Relaxed structures from a DFT study of N on S's site in free-standing monolayer GaS

They can include metastable forms and reference structures, such as a clean host or a free molecule. Learned potentials proposed many of the starting structures, and made any amorphous part.

A slab (Ga128NS127, net moment 1 μB), relaxed in r2SCAN+rVV10:
256
Lattice="28.617 0 0 -14.3085 24.783 0 0 0 21" pbc="T T F"
S 0.001 2.065 8.145
S 3.588 2.062 8.203
S 7.157 2.066 8.243
S 21.46 2.066 8.241
S 25.03 2.062 8.203
S -1.791 5.174 8.202
S 1.791 5.174 8.202
S 5.37 5.165 8.229
S 23.247 5.165 8.228
S -3.579 8.263 8.241
S 0 8.275 8.214
S 3.579 8.263 8.24
S -1.79 11.365 8.248
S 1.79 11.365 8.248
S -7.15 20.648 8.25
S 7.15 20.648 8.248
S 14.309 20.648 8.23
S -10.73 20.65 8.243
S 10.731 20.651 8.241
S -12.512 23.744 8.206
S -8.931 23.743 8.218
S -5.36 23.749 8.25
S 5.359 23.749 8.249
S 8.93 23.744 8.215
S 12.512 23.743 8.203
S 10.733 2.067 8.261
S 14.309 2.066 8.266
S 17.884 2.066 8.258
S 8.945 5.164 8.257
S 12.521 5.164 8.267
S 16.096 5.164 8.267
S 19.672 5.164 8.256
S 7.156 8.262 8.256
S 10.732 8.262 8.268
S 14.309 8.261 8.271
S 17.885 8.262 8.266
S 21.461 8.263 8.256
S -5.367 11.36 8.258
S 5.368 11.359 8.26
S 8.944 11.359 8.267
S 12.52 11.359 8.271
S 16.097 11.359 8.271
S 19.673 11.359 8.267
S -7.155 14.456 8.266
S -3.578 14.459 8.261
S 0 14.46 8.259
S 3.578 14.459 8.261
S 7.155 14.456 8.266
S 10.732 14.456 8.267
S 14.309 14.456 8.266
S 17.885 14.456 8.267
S -8.944 17.553 8.261
S -5.365 17.553 8.261
S -1.788 17.555 8.263
S 1.788 17.555 8.263
S 5.365 17.553 8.261
S 8.943 17.553 8.258
S 12.52 17.553 8.256
S 16.097 17.553 8.257
S -3.574 20.651 8.259
S 0 20.652 8.263
S 3.574 20.651 8.259
S -1.787 23.75 8.261
S 1.787 23.75 8.261
Ga -0.001 0.012 9.245
Ga -1.778 3.092 9.244
Ga 1.779 3.092 9.243
Ga 10.732 -0.001 9.331
Ga 14.309 0 9.338
Ga 17.885 0 9.331
Ga 5.36 3.099 9.301
Ga 8.939 3.097 9.328
Ga 12.519 3.098 9.339
Ga 16.098 3.098 9.339
Ga 19.678 3.097 9.327
Ga 23.258 3.099 9.299
Ga -3.575 6.189 9.299
Ga 0 6.207 9.277
Ga 3.575 6.19 9.299
Ga 7.15 6.193 9.322
Ga 10.73 6.195 9.339
Ga 14.309 6.195 9.343
Ga 17.887 6.195 9.337
Ga 21.467 6.193 9.322
Ga -5.363 9.291 9.327
Ga -1.786 9.294 9.309
Ga 1.785 9.294 9.308
Ga 5.363 9.291 9.326
Ga 8.941 9.293 9.339
Ga 12.519 9.293 9.344
Ga 16.098 9.293 9.344
Ga 19.676 9.293 9.337
Ga -7.153 12.391 9.339
Ga -3.577 12.392 9.331
Ga 0 12.392 9.326
Ga 3.577 12.392 9.331
Ga 7.153 12.391 9.339
Ga 10.731 12.392 9.343
Ga 14.309 12.392 9.344
Ga 17.886 12.392 9.343
Ga -8.943 15.491 9.339
Ga -5.365 15.49 9.338
Ga -1.789 15.489 9.336
Ga 1.789 15.489 9.336
Ga 5.365 15.49 9.338
Ga 8.943 15.491 9.339
Ga 12.52 15.491 9.337
Ga 16.097 15.491 9.339
Ga -10.732 18.591 9.328
Ga -7.154 18.587 9.331
Ga -3.577 18.587 9.336
Ga 0 18.587 9.338
Ga 3.577 18.587 9.336
Ga 7.154 18.587 9.331
Ga 10.732 18.591 9.327
Ga 14.308 18.592 9.323
Ga -12.524 21.69 9.302
Ga -8.941 21.688 9.312
Ga -5.365 21.685 9.327
Ga -1.789 21.685 9.336
Ga 1.789 21.685 9.336
Ga 5.365 21.685 9.326
Ga 8.941 21.688 9.309
Ga 12.524 21.691 9.3
Ga -10.722 24.779 9.281
Ga -7.155 24.78 9.312
Ga 7.155 24.78 9.309
Ga 10.722 24.778 9.278
Ga 3.572 0.004 11.717
Ga 7.14 0.001 11.75
Ga 21.476 0.001 11.747
Ga 25.045 0.002 11.714
Ga 0 0.197 11.71
Ga -1.617 2.999 11.707
Ga 1.619 3 11.707
Ga 5.314 3.096 11.737
Ga 23.303 3.095 11.735
Ga -3.55 6.151 11.735
Ga 0 6.19 11.712
Ga 3.55 6.152 11.734
Ga -1.783 9.281 11.747
Ga 1.783 9.281 11.746
Ga -12.544 21.73 11.738
Ga 8.951 21.697 11.747
Ga 12.544 21.731 11.736
Ga 10.725 0.001 11.769
Ga 14.309 0 11.775
Ga 17.892 0.001 11.769
Ga 8.921 3.095 11.766
Ga 12.513 3.097 11.777
Ga 16.104 3.097 11.777
Ga 19.697 3.095 11.765
Ga 7.139 6.187 11.76
Ga 10.724 6.192 11.777
Ga 14.309 6.193 11.781
Ga 17.893 6.193 11.774
Ga 21.479 6.186 11.76
Ga -5.352 9.275 11.765
Ga 5.352 9.276 11.764
Ga 8.936 9.29 11.777
Ga 12.518 9.292 11.782
Ga 16.099 9.292 11.782
Ga 19.68 9.289 11.774
Ga -7.15 12.387 11.777
Ga -3.575 12.386 11.769
Ga 0 12.384 11.764
Ga 3.575 12.386 11.768
Ga 7.15 12.387 11.777
Ga 10.729 12.393 11.781
Ga 14.309 12.394 11.782
Ga 17.888 12.393 11.781
Ga -8.945 15.496 11.777
Ga -5.366 15.489 11.775
Ga -1.789 15.487 11.774
Ga 1.789 15.487 11.774
Ga 5.366 15.489 11.775
Ga 8.945 15.496 11.777
Ga 12.521 15.497 11.774
Ga 16.097 15.498 11.777
Ga -10.74 18.608 11.766
Ga -7.158 18.592 11.769
Ga -3.58 18.588 11.774
Ga 0 18.587 11.776
Ga 3.58 18.588 11.774
Ga 7.158 18.592 11.769
Ga 10.74 18.608 11.764
Ga 14.308 18.606 11.761
Ga -8.951 21.696 11.75
Ga -5.372 21.689 11.765
Ga -1.791 21.687 11.774
Ga 1.791 21.687 11.774
Ga 5.372 21.689 11.764
N 0.001 2.065 12.167
S 3.49 2.065 12.769
S 7.111 2.066 12.819
S 10.714 2.066 12.841
S 14.309 2.066 12.848
S 17.903 2.066 12.843
S 21.507 2.066 12.817
S 25.128 2.064 12.765
S -1.744 5.088 12.766
S 1.745 5.089 12.765
S 5.342 5.15 12.824
S 23.275 5.149 12.823
S 8.927 5.159 12.84
S 19.69 5.159 12.84
S -3.556 8.222 12.816
S 0 8.239 12.817
S 3.556 8.223 12.815
S 7.142 8.25 12.84
S 21.474 8.25 12.84
S -5.357 11.344 12.843
S -1.786 11.343 12.833
S 1.787 11.343 12.832
S 5.358 11.344 12.841
S 0 14.449 12.844
S -7.155 14.456 12.848
S -3.577 14.451 12.846
S 3.577 14.451 12.846
S 7.155 14.456 12.848
S -8.952 17.569 12.842
S -5.371 17.557 12.846
S -1.79 17.554 12.848
S 1.79 17.554 12.848
S 5.371 17.557 12.846
S 8.952 17.569 12.843
S 12.524 17.57 12.84
S 16.093 17.57 12.841
S -10.754 20.689 12.819
S -7.167 20.662 12.835
S -3.584 20.656 12.844
S 0 20.654 12.848
S 3.584 20.656 12.844
S 7.167 20.662 12.833
S 10.754 20.69 12.817
S 14.308 20.68 12.825
S -12.563 23.826 12.768
S -8.962 23.761 12.82
S -5.38 23.756 12.834
S -1.793 23.753 12.846
S 1.794 23.753 12.846
S 5.38 23.756 12.834
S 8.962 23.762 12.818
S 12.563 23.826 12.768
S 12.515 5.162 12.851
S 16.102 5.162 12.851
S 10.725 8.257 12.852
S 14.309 8.259 12.855
S 17.892 8.257 12.851
S 8.939 11.355 12.851
S 12.519 11.36 12.855
S 16.098 11.36 12.855
S 19.678 11.355 12.851
S 10.733 14.462 12.851
S 14.309 14.464 12.851
S 17.884 14.462 12.851

A slab (Ga72NS71, charge -1), relaxed in rev-vdW-DF2:
144
Lattice="21.6599 0 0 -10.83 18.7581 0 0 0 21" pbc="T T F"
S 0 2.084 8.143
S 3.614 2.079 8.17
S 7.22 2.085 8.213
S 10.83 2.086 8.217
S 14.44 2.085 8.212
S 18.046 2.079 8.17
S -1.802 5.217 8.171
S 1.802 5.217 8.171
S 5.411 5.208 8.211
S 9.024 5.211 8.221
S 12.636 5.211 8.22
S 16.249 5.209 8.21
S -3.611 8.337 8.213
S 0 8.346 8.198
S 3.611 8.337 8.214
S 7.219 8.336 8.222
S 10.83 8.337 8.225
S 14.441 8.336 8.221
S -5.416 11.462 8.218
S -1.805 11.466 8.209
S 1.806 11.466 8.209
S 5.416 11.462 8.219
S 9.025 11.464 8.221
S 12.634 11.464 8.221
S -7.22 14.589 8.212
S -3.608 14.587 8.208
S 0 14.589 8.211
S 3.608 14.587 8.208
S 7.221 14.589 8.213
S 10.83 14.594 8.21
S -9.018 17.716 8.171
S -5.407 17.712 8.196
S -1.802 17.715 8.207
S 1.802 17.715 8.207
S 5.407 17.711 8.196
S 9.018 17.715 8.169
Ga -0.001 0.019 9.309
Ga 3.599 0.007 9.277
Ga 10.83 -0.002 9.301
Ga 18.061 0.006 9.277
Ga -1.788 3.117 9.309
Ga 1.789 3.117 9.31
Ga 5.385 3.111 9.292
Ga 9.018 3.122 9.308
Ga 12.642 3.122 9.307
Ga 16.275 3.111 9.291
Ga -3.582 6.235 9.292
Ga 0 6.24 9.279
Ga 3.582 6.235 9.293
Ga 7.207 6.245 9.307
Ga 10.83 6.249 9.312
Ga 14.453 6.245 9.306
Ga -5.407 9.376 9.308
Ga -1.8 9.375 9.297
Ga 1.8 9.375 9.297
Ga 5.408 9.376 9.309
Ga 9.022 9.381 9.312
Ga 12.638 9.381 9.312
Ga -7.219 12.514 9.307
Ga -3.608 12.506 9.302
Ga 0 12.504 9.3
Ga 3.608 12.506 9.303
Ga 7.219 12.513 9.308
Ga 10.83 12.521 9.306
Ga -5.416 15.638 9.295
Ga -1.806 15.633 9.299
Ga 1.806 15.633 9.3
Ga 5.415 15.638 9.295
Ga -9.026 15.665 9.291
Ga 9.027 15.665 9.291
Ga -3.616 18.755 9.295
Ga 3.615 18.756 9.295
Ga 3.592 0.011 11.744
Ga 18.069 0.011 11.743
Ga 0 6.231 11.745
Ga 7.208 -0.001 11.755
Ga 10.83 -0.002 11.761
Ga 14.452 0 11.754
Ga 0 0.273 11.776
Ga -1.568 2.99 11.776
Ga 1.569 2.99 11.777
Ga 5.34 3.107 11.753
Ga 9.007 3.119 11.767
Ga 12.653 3.119 11.766
Ga 16.32 3.107 11.752
Ga -3.556 6.197 11.753
Ga 3.556 6.197 11.754
Ga 7.198 6.24 11.766
Ga 10.83 6.246 11.771
Ga 14.462 6.24 11.765
Ga -5.4 9.367 11.767
Ga -1.798 9.369 11.756
Ga 1.798 9.369 11.757
Ga 5.4 9.367 11.768
Ga 9.019 9.382 11.772
Ga 12.641 9.382 11.771
Ga -7.223 12.525 11.767
Ga -3.609 12.506 11.762
Ga 0 12.502 11.761
Ga 3.609 12.506 11.762
Ga 7.223 12.525 11.767
Ga 10.83 12.531 11.765
Ga -5.421 15.642 11.755
Ga -1.808 15.634 11.76
Ga 1.808 15.634 11.76
Ga 5.42 15.643 11.755
Ga -9.046 15.706 11.752
Ga 9.046 15.707 11.752
N 0 2.084 12.392
S 3.533 2.076 12.83
S 7.187 2.084 12.839
S 10.83 2.083 12.85
S 14.473 2.084 12.838
S 18.127 2.076 12.828
S -1.759 5.148 12.829
S 1.759 5.148 12.829
S 5.39 5.196 12.844
S 16.27 5.196 12.843
S -3.593 8.308 12.839
S 0 8.33 12.843
S 3.593 8.308 12.84
S -1.805 11.46 12.85
S -7.236 14.619 12.839
S -3.613 14.592 12.849
S 0 14.59 12.849
S 3.613 14.592 12.849
S 7.236 14.619 12.838
S 10.83 14.618 12.843
S -5.421 17.719 12.841
S -1.808 17.718 12.849
S 1.808 17.718 12.848
S 5.421 17.72 12.841
S -9.056 17.787 12.827
S 9.056 17.787 12.829
S 9.016 5.207 12.856
S 12.644 5.207 12.855
S 7.212 8.331 12.856
S 10.83 8.337 12.857
S 14.448 8.331 12.855
S -5.414 11.464 12.85
S 1.805 11.46 12.85
S 5.414 11.464 12.852
S 9.026 11.473 12.856
S 12.634 11.473 12.855

A slab (Ga128NS127, charge -1), relaxed in r2SCAN+rVV10:
256
Lattice="28.617 0 0 -14.3085 24.783 0 0 0 21" pbc="T T F"
S 0 2.065 8.143
S 3.579 2.061 8.184
S 7.154 2.067 8.237
S 21.462 2.067 8.237
S 25.038 2.061 8.184
S -1.786 5.167 8.185
S 1.786 5.167 8.185
S 5.363 5.162 8.233
S 23.254 5.162 8.231
S -3.578 8.261 8.238
S 0 8.271 8.219
S 3.578 8.261 8.239
S -1.79 11.365 8.241
S 1.79 11.365 8.241
S 0 14.46 8.249
S -7.15 20.648 8.24
S 7.15 20.648 8.24
S -10.732 20.651 8.237
S -3.574 20.651 8.249
S 3.574 20.651 8.249
S 10.732 20.651 8.238
S 14.308 20.656 8.231
S -8.935 23.746 8.217
S -5.36 23.749 8.24
S 5.36 23.749 8.24
S 8.935 23.746 8.217
S -12.515 23.751 8.185
S 12.515 23.751 8.183
S 10.732 2.068 8.256
S 14.309 2.069 8.262
S 17.885 2.067 8.253
S 8.943 5.164 8.255
S 12.52 5.165 8.268
S 16.097 5.165 8.268
S 19.674 5.165 8.254
S 7.155 8.26 8.255
S 10.732 8.262 8.272
S 14.309 8.262 8.276
S 17.884 8.262 8.269
S 21.462 8.26 8.255
S -5.368 11.359 8.253
S 5.369 11.358 8.256
S 8.945 11.358 8.268
S 12.521 11.358 8.276
S 16.096 11.358 8.276
S 19.672 11.358 8.268
S -7.157 14.455 8.262
S -3.579 14.458 8.252
S 3.579 14.458 8.252
S 7.157 14.455 8.262
S 10.733 14.455 8.268
S 14.309 14.455 8.269
S 17.884 14.455 8.268
S -8.945 17.552 8.256
S -5.366 17.552 8.252
S -1.789 17.555 8.252
S 1.789 17.555 8.252
S 5.366 17.552 8.252
S 8.944 17.553 8.253
S 12.521 17.554 8.255
S 16.096 17.554 8.255
S 0 20.652 8.252
S -1.786 23.751 8.252
S 1.786 23.751 8.252
Ga -0.001 0.023 9.295
Ga 3.564 0.008 9.277
Ga 7.145 -0.002 9.304
Ga 10.727 -0.001 9.322
Ga 14.309 0 9.329
Ga 17.889 0 9.324
Ga 21.472 -0.001 9.304
Ga 25.054 0.007 9.276
Ga -1.769 3.086 9.295
Ga 1.769 3.086 9.295
Ga 5.332 3.083 9.296
Ga 8.93 3.094 9.323
Ga 12.516 3.096 9.336
Ga 16.101 3.096 9.336
Ga 19.687 3.094 9.323
Ga 23.285 3.083 9.295
Ga -3.548 6.174 9.296
Ga 0 6.18 9.278
Ga 3.548 6.174 9.297
Ga 7.137 6.186 9.321
Ga 10.724 6.191 9.34
Ga 14.309 6.193 9.346
Ga 17.893 6.193 9.337
Ga 21.48 6.186 9.32
Ga -5.356 9.284 9.323
Ga -1.783 9.287 9.305
Ga 1.783 9.286 9.306
Ga 5.356 9.284 9.324
Ga 8.935 9.289 9.34
Ga 12.517 9.292 9.349
Ga 16.099 9.292 9.349
Ga 19.681 9.288 9.337
Ga -7.151 12.389 9.336
Ga -3.575 12.388 9.324
Ga 0 12.388 9.317
Ga 3.575 12.388 9.323
Ga 7.151 12.389 9.336
Ga 10.729 12.393 9.346
Ga 14.309 12.394 9.349
Ga 17.888 12.393 9.346
Ga -8.944 15.494 9.336
Ga -5.366 15.489 9.329
Ga -1.789 15.488 9.324
Ga 1.789 15.488 9.324
Ga 5.366 15.489 9.329
Ga 8.944 15.494 9.336
Ga 12.521 15.498 9.337
Ga 16.097 15.498 9.34
Ga -10.734 18.601 9.323
Ga -7.156 18.591 9.322
Ga -3.578 18.588 9.324
Ga 0 18.587 9.325
Ga 3.578 18.588 9.324
Ga 7.156 18.591 9.324
Ga 10.734 18.6 9.323
Ga 14.308 18.607 9.32
Ga -12.524 21.721 9.295
Ga -8.946 21.693 9.304
Ga -5.369 21.687 9.317
Ga -1.79 21.686 9.324
Ga 1.79 21.686 9.324
Ga 5.369 21.687 9.317
Ga 8.946 21.694 9.304
Ga 12.524 21.722 9.295
Ga 3.551 0.016 11.721
Ga 7.134 0.001 11.741
Ga 21.482 0.002 11.74
Ga 25.067 0.015 11.72
Ga 0 0.272 11.738
Ga -1.552 2.962 11.738
Ga 1.553 2.962 11.739
Ga 5.284 3.078 11.735
Ga 23.333 3.079 11.733
Ga -3.519 6.134 11.734
Ga 3.52 6.134 11.735
Ga 0 6.165 11.722
Ga -1.78 9.276 11.742
Ga 1.78 9.276 11.743
Ga -8.954 21.701 11.741
Ga 8.954 21.702 11.741
Ga -12.544 21.765 11.734
Ga 12.544 21.766 11.734
Ga 10.722 -0.001 11.759
Ga 14.309 -0.001 11.766
Ga 17.895 -0.001 11.761
Ga 8.911 3.091 11.759
Ga 12.511 3.093 11.773
Ga 16.106 3.093 11.773
Ga 19.706 3.091 11.759
Ga 7.124 6.178 11.757
Ga 10.717 6.187 11.777
Ga 14.309 6.19 11.783
Ga 17.9 6.189 11.774
Ga 21.494 6.178 11.756
Ga -5.344 9.27 11.76
Ga 5.344 9.27 11.761
Ga 8.928 9.286 11.778
Ga 12.515 9.291 11.786
Ga 16.102 9.291 11.786
Ga 19.687 9.285 11.774
Ga -7.146 12.386 11.773
Ga -3.572 12.384 11.761
Ga 0 12.382 11.755
Ga 3.572 12.384 11.76
Ga 7.146 12.386 11.773
Ga 10.727 12.394 11.783
Ga 14.309 12.397 11.786
Ga 17.89 12.394 11.783
Ga -8.944 15.5 11.773
Ga -5.365 15.49 11.766
Ga -1.788 15.486 11.762
Ga 1.788 15.486 11.762
Ga 5.365 15.49 11.766
Ga 8.944 15.5 11.773
Ga 12.521 15.505 11.774
Ga 16.097 15.506 11.777
Ga -10.741 18.618 11.759
Ga -7.158 18.596 11.759
Ga -3.58 18.589 11.762
Ga 0 18.587 11.762
Ga 3.58 18.589 11.762
Ga 7.158 18.596 11.761
Ga 10.741 18.618 11.76
Ga 14.308 18.622 11.756
Ga -5.374 21.69 11.754
Ga -1.791 21.686 11.762
Ga 1.791 21.686 11.762
Ga 5.374 21.69 11.754
N 0 2.065 12.345
S 3.495 2.06 12.79
S 7.111 2.065 12.809
S 10.714 2.063 12.834
S 14.309 2.063 12.842
S 17.903 2.063 12.837
S 21.506 2.065 12.809
S 25.123 2.06 12.788
S -1.743 5.094 12.789
S 1.743 5.094 12.79
S 5.334 5.145 12.813
S 23.283 5.145 12.812
S 8.923 5.156 12.836
S 12.513 5.159 12.849
S 16.104 5.159 12.849
S 19.694 5.156 12.836
S -3.555 8.223 12.81
S 0 8.243 12.809
S 3.555 8.224 12.811
S 7.138 8.247 12.837
S 21.479 8.247 12.836
S -5.355 11.344 12.837
S -1.786 11.347 12.826
S 1.786 11.347 12.826
S 5.355 11.345 12.835
S 8.936 11.355 12.849
S 19.681 11.355 12.849
S -7.152 14.458 12.842
S -3.576 14.453 12.836
S 0 14.451 12.833
S 3.576 14.453 12.836
S 7.152 14.458 12.842
S 10.731 14.465 12.849
S 17.886 14.465 12.849
S -8.95 17.571 12.834
S -5.368 17.558 12.836
S -1.789 17.554 12.835
S 1.789 17.554 12.835
S 5.368 17.558 12.836
S 8.95 17.571 12.837
S 12.524 17.576 12.836
S 16.093 17.576 12.836
S -10.753 20.69 12.809
S -7.163 20.661 12.825
S -3.582 20.655 12.831
S 0 20.653 12.835
S 3.582 20.655 12.833
S 7.163 20.661 12.825
S 10.753 20.691 12.809
S 14.308 20.689 12.812
S -12.557 23.825 12.788
S -8.958 23.759 12.807
S -5.377 23.754 12.825
S -1.793 23.751 12.836
S 1.793 23.751 12.836
S 5.377 23.754 12.825
S 8.958 23.759 12.807
S 12.557 23.825 12.789
S 10.722 8.256 12.852
S 14.309 8.258 12.857
S 17.895 8.256 12.851
S 12.517 11.36 12.857
S 16.1 11.36 12.857
S 14.309 14.467 12.851
